Relaxed structures: P6/mmm TaB2(10-11) on Fm-3m Cu(110)

7 cells of TaB2(10-11) on 10 of Cu(110), with [1-543] along [1-12]; the film is strained by +0.0% and −1.8% in the plane and +0.4% along its normal. The learned potential PET-MAD placed the film on the substrate, for up to three pairs of terminations. DFT then relaxed up to 6 Å on each side of the interface, with the rest of the substrate held and the rest of the film rigid, and the same atoms of each slab alone.

The interface (84 B, 100 Cu and 42 Ta atoms), relaxed in r2SCAN+rVV10:
226
Lattice="-5.0479 7.1388 0 -7.5718 -7.1388 0 0 0 38.4" pbc="T T F"
Cu -8.83 -5.356 7.268
Cu -6.306 -5.356 7.268
Cu -11.354 -1.787 7.268
Cu -8.83 -1.787 7.268
Cu -6.306 -1.787 7.268
Cu -3.782 -1.787 7.268
Cu -8.83 1.783 7.268
Cu -6.306 1.783 7.268
Cu -3.782 1.783 7.268
Cu -6.306 5.352 7.268
Cu -10.092 -3.571 8.403
Cu -7.568 -3.571 8.403
Cu -5.044 -3.571 8.403
Cu -12.616 -0.002 8.403
Cu -10.092 -0.002 8.403
Cu -7.568 -0.002 8.403
Cu -5.044 -0.002 8.403
Cu -2.52 -0.002 8.403
Cu -7.568 3.568 8.403
Cu -5.044 3.568 8.403
Cu -8.829 -5.354 9.701
Cu -6.305 -5.354 9.701
Cu -11.353 -1.784 9.701
Cu -8.829 -1.784 9.701
Cu -6.305 -1.784 9.701
Cu -3.781 -1.784 9.701
Cu -8.829 1.785 9.701
Cu -6.305 1.785 9.701
Cu -3.781 1.785 9.701
Cu -6.305 5.354 9.701
Cu -10.094 -3.57 10.936
Cu -7.57 -3.57 10.936
Cu -5.046 -3.569 10.936
Cu -12.618 0 10.936
Cu -10.094 0 10.936
Cu -7.57 0 10.936
Cu -5.046 0 10.936
Cu -2.523 0 10.936
Cu -7.57 3.569 10.936
Cu -5.046 3.569 10.936
Cu -6.31 -5.354 12.174
Cu -8.834 -1.785 12.174
Cu -6.31 -1.785 12.174
Cu -3.786 -1.785 12.174
Cu -8.834 1.785 12.174
Cu -6.31 1.785 12.174
Cu -3.786 1.785 12.174
Cu -1.262 1.785 12.174
Cu -6.31 5.354 12.174
Cu -3.786 5.354 12.174
Cu -7.582 -3.575 13.408
Cu -5.048 -3.566 13.409
Cu -10.085 -0.001 13.425
Cu -7.583 0.009 13.44
Cu -5.064 0.009 13.417
Cu -2.539 -0.005 13.438
Cu -0.006 -0.003 13.398
Cu -7.581 3.578 13.449
Cu -5.057 3.567 13.421
Cu -2.528 3.558 13.442
Cu -6.302 -5.364 14.623
Cu -6.33 -1.788 14.638
Cu -3.781 5.345 14.633
Cu -8.838 -1.803 14.699
Cu -3.812 -1.769 14.698
Cu -8.828 1.814 14.71
Cu -6.334 1.813 14.697
Cu -3.821 1.774 14.699
Cu -1.291 1.762 14.659
Cu -6.327 5.361 14.678
Cu -7.601 -3.639 15.877
Cu -5.05 -3.565 15.89
Cu -10.038 0.007 15.917
Cu -7.571 0.037 15.95
Cu -5.092 0.014 15.908
Cu -0.007 0.008 15.86
Cu -5.077 3.589 15.925
Cu -2.588 0 15.973
Cu -2.587 3.486 15.981
Cu -7.615 3.649 16.008
Cu -11.35 -1.721 17.042
Cu -6.29 -5.394 17.07
Cu -6.398 -1.844 17.073
Cu -8.914 -1.964 17.2
Cu -1.312 1.699 17.172
Cu -6.348 1.937 17.241
Cu -6.317 5.467 17.199
Cu -3.845 -1.724 17.323
Cu -3.875 1.744 17.325
Cu -8.811 1.804 17.323
Cu -7.613 -3.722 18.337
Cu -5.171 -3.58 18.28
Cu -7.755 -0.232 18.337
Cu -5.356 0.022 18.278
Cu -7.518 -7.047 18.362
Cu -10.144 -0.102 18.37
Cu -4.902 3.872 18.36
Cu -7.49 3.731 18.544
Cu -2.511 -0.018 18.601
Cu -2.479 3.33 18.583
B -6.503 -3.692 20.066
B -2.659 -1.691 20.11
B -6.865 -0.651 20.111
B -11.281 0.392 20.073
B -3.012 1.397 20.129
B -3.394 4.454 20.089
B -7.327 2.386 20.173
Ta -8.215 -5.449 20.496
Ta -8.556 -2.368 20.494
Ta -5.344 5.737 20.53
Ta -4.219 -3.424 20.636
B -10.535 -1.091 20.627
Ta -4.575 -0.375 20.629
Ta -8.911 0.681 20.577
Ta -4.975 2.654 20.573
B -5.831 -5.169 20.7
B -6.178 -2.107 20.722
B -2.249 -0.075 20.731
B -6.545 0.952 20.681
B -2.615 2.992 20.717
B -6.931 4.003 20.707
B -9.056 -4.006 22.164
B -5.101 -1.979 22.247
B -9.429 -0.955 22.179
B -1.121 0.064 22.179
B -5.459 1.076 22.237
B -9.795 2.1 22.233
B -5.813 4.135 22.204
Ta -6.711 -3.722 22.549
Ta -11.395 0.343 22.541
Ta -2.72 -1.685 22.592
Ta -7.067 -0.656 22.573
Ta -3.085 1.374 22.587
Ta -7.423 2.399 22.608
Ta -3.459 4.424 22.553
B -8.323 -5.47 22.875
B -4.368 -3.437 22.937
B -8.69 -2.409 22.875
B -4.724 -0.377 22.937
B -9.056 0.642 22.908
B -5.08 2.681 22.912
B -5.435 5.742 22.89
B -7.201 -5.343 24.276
B -7.565 -2.283 24.279
B -3.595 -0.241 24.303
B -7.928 0.774 24.296
B -3.952 2.822 24.29
B -8.287 3.838 24.307
B -4.313 5.878 24.281
Ta -9.179 -4.033 24.65
Ta -5.223 -1.996 24.673
Ta -9.545 -0.977 24.652
Ta -1.245 0.046 24.654
Ta -5.578 1.066 24.67
Ta -9.909 2.084 24.663
Ta -5.932 4.127 24.664
B -6.83 -3.739 24.996
B -2.864 -1.699 24.996
B -7.191 -0.679 24.996
B -11.517 0.341 24.996
B -3.224 1.361 24.996
B -7.551 2.38 24.996
B -3.585 4.42 24.996
B -5.741 -3.605 26.386
B -10.068 -2.585 26.386
B -1.775 -1.565 26.386
B -6.102 -0.545 26.386
B -10.429 0.474 26.386
B -2.136 1.494 26.386
B -6.462 2.514 26.386
Ta -7.358 -5.355 26.732
Ta -7.719 -2.296 26.732
Ta -3.753 -0.256 26.732
Ta -8.08 0.763 26.732
Ta -4.113 2.803 26.732
Ta -8.44 3.823 26.732
Ta -4.474 5.862 26.732
B -9.337 -4.046 27.075
B -5.371 -2.006 27.075
B -9.697 -0.987 27.075
B -1.404 0.033 27.075
B -5.731 1.053 27.075
B -10.058 2.073 27.075
B -6.092 4.112 27.075
B -8.215 -3.907 28.47
B -4.249 -1.867 28.47
B -8.576 -0.848 28.47
B -0.283 0.172 28.47
B -4.609 1.192 28.47
B -8.936 2.212 28.47
B -4.97 4.252 28.47
Ta -5.862 -3.618 28.794
Ta -10.188 -2.599 28.794
Ta -1.896 -1.579 28.794
Ta -6.222 -0.559 28.794
Ta -10.549 0.461 28.794
Ta -2.256 1.481 28.794
Ta -6.583 2.501 28.794
B -7.454 -5.364 29.144
B -7.814 -2.305 29.144
B -3.848 -0.265 29.144
B -8.175 0.755 29.144
B -4.208 2.794 29.144
B -8.535 3.814 29.144
B -4.569 5.854 29.144
Ta -8.325 -3.919 30.781
Ta -4.359 -1.879 30.781
Ta -8.685 -0.86 30.781
Ta -0.392 0.16 30.781
Ta -4.719 1.18 30.781
Ta -9.046 2.2 30.781
Ta -5.08 4.239 30.781
B -6.382 -5.234 30.978
B -6.743 -2.174 30.978
B -11.069 -1.154 30.978
B -2.776 -0.134 30.978
B -7.103 0.885 30.978
B -3.137 2.925 30.978
B -7.464 3.945 30.978
B -5.919 -3.626 31.209
B -10.246 -2.606 31.209
B -1.953 -1.586 31.209
B -6.28 -0.567 31.209
B -10.607 0.453 31.209
B -2.314 1.473 31.209
B -6.64 2.493 31.209

The strained slab of P6/mmm TaB2(10-11) alone (84 B and 42 Ta atoms), relaxed in r2SCAN+rVV10:
126
Lattice="-5.0479 7.1388 0 -7.5718 -7.1388 0 0 0 25.6" pbc="T T F"
B -6.687 -3.722 7.258
B -2.721 -1.682 7.258
B -7.048 -0.662 7.258
B -11.374 0.358 7.258
B -3.081 1.377 7.258
B -7.408 2.397 7.258
B -3.442 4.437 7.258
B -5.894 -5.177 7.494
B -6.254 -2.118 7.495
B -10.581 -1.098 7.495
B -2.288 -0.078 7.495
B -6.615 0.942 7.495
B -2.648 2.981 7.495
B -6.975 4.001 7.495
Ta -8.273 -5.469 7.692
Ta -4.307 -3.43 7.692
Ta -8.634 -2.41 7.692
Ta -4.668 -0.37 7.692
Ta -8.995 0.65 7.692
Ta -5.028 2.689 7.692
Ta -5.389 5.749 7.692
B -9.118 -4.022 9.333
B -5.152 -1.983 9.333
B -9.479 -0.963 9.333
B -1.186 0.057 9.333
B -5.513 1.077 9.333
B -9.84 2.097 9.333
B -5.873 4.136 9.333
Ta -6.754 -3.726 9.691
Ta -2.788 -1.687 9.691
Ta -7.115 -0.667 9.691
Ta -11.441 0.353 9.691
Ta -3.148 1.373 9.691
Ta -7.475 2.393 9.691
Ta -3.509 4.432 9.691
B -8.363 -5.477 10.009
B -4.397 -3.438 10.009
B -8.724 -2.418 10.009
B -4.757 -0.378 10.009
B -9.084 0.642 10.009
B -5.118 2.681 10.009
B -5.479 5.741 10.009
B -7.235 -5.343 11.397
B -7.596 -2.284 11.397
B -3.629 -0.244 11.397
B -7.956 0.776 11.397
B -3.99 2.816 11.397
B -8.317 3.835 11.397
B -4.351 5.875 11.397
Ta -9.211 -4.037 11.764
Ta -5.245 -1.998 11.764
Ta -9.571 -0.978 11.764
Ta -1.278 0.042 11.764
Ta -5.605 1.062 11.764
Ta -9.932 2.082 11.764
Ta -5.966 4.121 11.764
B -6.866 -3.74 12.106
B -2.899 -1.701 12.106
B -7.226 -0.681 12.106
B -11.553 0.339 12.106
B -3.26 1.359 12.106
B -7.587 2.378 12.106
B -3.621 4.418 12.106
B -5.777 -3.607 13.495
B -10.104 -2.587 13.495
B -1.811 -1.567 13.495
B -6.138 -0.547 13.495
B -10.464 0.472 13.495
B -2.171 1.492 13.495
B -6.498 2.512 13.495
Ta -7.394 -5.357 13.841
Ta -7.755 -2.298 13.841
Ta -3.788 -0.258 13.841
Ta -8.115 0.762 13.841
Ta -4.149 2.801 13.841
Ta -8.476 3.821 13.841
Ta -4.51 5.861 13.841
B -9.372 -4.048 14.185
B -5.406 -2.008 14.185
B -9.733 -0.988 14.185
B -1.44 0.031 14.185
B -5.767 1.051 14.185
B -10.094 2.071 14.185
B -6.127 4.111 14.185
B -8.251 -3.909 15.579
B -4.285 -1.869 15.579
B -8.611 -0.85 15.579
B -0.318 0.17 15.579
B -4.645 1.19 15.579
B -8.972 2.21 15.579
B -5.006 4.25 15.579
Ta -5.897 -3.62 15.904
Ta -10.224 -2.6 15.904
Ta -1.931 -1.581 15.904
Ta -6.258 -0.561 15.904
Ta -10.585 0.459 15.904
Ta -2.292 1.479 15.904
Ta -6.618 2.499 15.904
B -7.489 -5.366 16.254
B -7.85 -2.307 16.254
B -3.884 -0.267 16.254
B -8.21 0.753 16.254
B -4.244 2.792 16.254
B -8.571 3.812 16.254
B -4.605 5.852 16.254
Ta -8.36 -3.921 17.891
Ta -4.394 -1.881 17.891
Ta -8.721 -0.862 17.891
Ta -0.428 0.158 17.891
Ta -4.755 1.178 17.891
Ta -9.082 2.198 17.891
Ta -5.115 4.238 17.891
B -6.418 -5.235 18.088
B -6.778 -2.176 18.088
B -11.105 -1.156 18.088
B -2.812 -0.136 18.088
B -7.139 0.884 18.088
B -3.173 2.923 18.088
B -7.499 3.943 18.088
B -5.955 -3.628 18.318
B -10.282 -2.608 18.318
B -1.989 -1.588 18.318
B -6.315 -0.568 18.318
B -10.642 0.451 18.318
B -2.349 1.471 18.318
B -6.676 2.491 18.318
